Relaxed structures: VMo11

The outermost plane of Mo on both faces of a (001) film of VMo11 was replaced by Cr or W. The film has 24 atoms in its cell. They relaxed, at the in-plane lattice that an earlier step gave it.

A (001) film of VMo11, about 13 Å thick ({110} on the underlying cubic axes), relaxed in PBEsol (our DFT code):
24
Lattice="6.2264 0 0 0 4.4077 0 0 0 24.018" pbc="T T F"
Mo 0 0 6.586
Mo 3.113 0 6.607
Mo 1.572 2.204 6.606
Mo 4.654 2.204 6.606
Mo 1.569 0 8.691
Mo 4.658 0 8.691
Mo 0 2.204 8.694
V 3.113 2.204 8.687
Mo 0 0 10.905
Mo 3.113 0 10.891
Mo 1.567 2.204 10.893
Mo 4.66 2.204 10.893
Mo 1.547 0 13.125
Mo 4.68 0 13.125
Mo 0 2.204 13.127
Mo 3.113 2.204 13.113
V 0 0 15.331
Mo 3.113 0 15.324
Mo 1.544 2.204 15.327
Mo 4.682 2.204 15.327
Mo 1.541 0 17.412
Mo 4.685 0 17.412
Mo 0 2.204 17.411
Mo 3.113 2.204 17.432

A (001) film of VMo11, about 13 Å thick ({110} on the underlying cubic axes), relaxed in r2SCAN (VASP):
24
Lattice="6.2264 0 0 0 4.4077 0 0 0 24.018" pbc="T T F"
Mo 0 0 6.495
Mo 3.113 0 6.52
Mo 1.568 2.204 6.518
Mo 4.658 2.204 6.518
Mo 1.569 0 8.641
Mo 4.657 0 8.641
Mo 0 2.204 8.643
V 3.113 2.204 8.64
Mo 0 0 10.89
Mo 3.113 0 10.875
Mo 1.566 2.204 10.878
Mo 4.66 2.204 10.878
Mo 1.547 0 13.14
Mo 4.679 0 13.14
Mo 0 2.204 13.143
Mo 3.113 2.204 13.128
V 0 0 15.378
Mo 3.113 0 15.375
Mo 1.544 2.204 15.377
Mo 4.682 2.204 15.377
Mo 1.545 0 17.5
Mo 4.682 0 17.5
Mo 0 2.204 17.498
Mo 3.113 2.204 17.523

A (001) film of VMo11, about 13 Å thick ({110} on the underlying cubic axes), relaxed in optB88-vdW (CP2K):
24
Lattice="6.2264 0 0 0 4.4077 0 0 0 24.018" pbc="T T F"
Mo 0 0 6.467
Mo 3.113 0 6.491
Mo 1.569 2.204 6.491
Mo 4.657 2.204 6.491
Mo 1.572 0 8.626
Mo 4.654 0 8.626
Mo 0 2.204 8.629
V 3.113 2.204 8.623
Mo 0 0 10.885
Mo 3.113 0 10.87
Mo 1.567 2.204 10.871
Mo 4.659 2.204 10.871
Mo 1.546 0 13.147
Mo 4.68 0 13.147
Mo 0 2.204 13.148
Mo 3.113 2.204 13.133
V 0 0 15.395
Mo 3.113 0 15.389
Mo 1.541 2.204 15.392
Mo 4.686 2.204 15.392
Mo 1.544 0 17.527
Mo 4.683 0 17.527
Mo 0 2.204 17.527
Mo 3.113 2.204 17.551

A (001) film of VMo11, about 13 Å thick ({110} on the underlying cubic axes), with W for the outermost Mo, relaxed in PBEsol (our DFT code):
24
Lattice="6.2264 0 0 0 4.4077 0 0 0 23.8422" pbc="T T F"
W 0 0 6.467
W 3.113 0 6.49
W 1.568 2.204 6.481
W 4.658 2.204 6.481
Mo 1.569 0 8.607
Mo 4.657 0 8.607
Mo 0 2.204 8.605
V 3.113 2.204 8.608
Mo 0 0 10.817
Mo 3.113 0 10.809
Mo 1.568 2.204 10.807
Mo 4.659 2.204 10.807
Mo 1.545 0 13.035
Mo 4.681 0 13.035
Mo 0 2.204 13.033
Mo 3.113 2.204 13.026
V 0 0 15.235
Mo 3.113 0 15.237
Mo 1.544 2.204 15.235
Mo 4.682 2.204 15.235
W 1.545 0 17.361
W 4.681 0 17.361
W 0 2.204 17.353
W 3.113 2.204 17.375

A (001) film of VMo11, about 13 Å thick ({110} on the underlying cubic axes), with W for the outermost Mo, relaxed in r2SCAN (VASP):
24
Lattice="6.2264 0 0 0 4.4077 0 0 0 23.8422" pbc="T T F"
W 0 0 6.372
W 3.113 0 6.399
W 1.567 2.204 6.384
W 4.66 2.204 6.384
Mo 1.569 0 8.549
Mo 4.657 0 8.549
Mo 0 2.204 8.547
V 3.113 2.204 8.551
Mo 0 0 10.8
Mo 3.113 0 10.789
Mo 1.566 2.204 10.789
Mo 4.66 2.204 10.789
Mo 3.113 2.204 13.043
Mo 1.547 0 13.053
Mo 4.68 0 13.053
Mo 0 2.204 13.053
V 0 0 15.291
Mo 3.113 0 15.295
Mo 1.544 2.204 15.294
Mo 4.683 2.204 15.294
W 0 2.204 17.444
W 1.546 0 17.459
W 4.68 0 17.459
W 3.113 2.204 17.47

A (001) film of VMo11, about 13 Å thick ({110} on the underlying cubic axes), with W for the outermost Mo, relaxed in optB88-vdW (CP2K):
24
Lattice="6.2264 0 0 0 4.4077 0 0 0 23.8422" pbc="T T F"
W 0 0 6.354
W 3.113 0 6.375
W 1.566 2.204 6.368
W 4.66 2.204 6.368
Mo 1.573 0 8.541
Mo 4.653 0 8.541
Mo 0 2.204 8.539
V 3.113 2.204 8.541
Mo 0 0 10.797
Mo 3.113 0 10.788
Mo 1.568 2.204 10.785
Mo 4.659 2.204 10.785
Mo 3.113 2.204 13.046
Mo 1.546 0 13.058
Mo 4.681 0 13.058
Mo 0 2.204 13.055
V 0 0 15.301
Mo 3.113 0 15.303
Mo 1.54 2.204 15.301
Mo 4.686 2.204 15.301
W 1.547 0 17.475
W 4.68 0 17.475
W 0 2.204 17.467
W 3.113 2.204 17.488
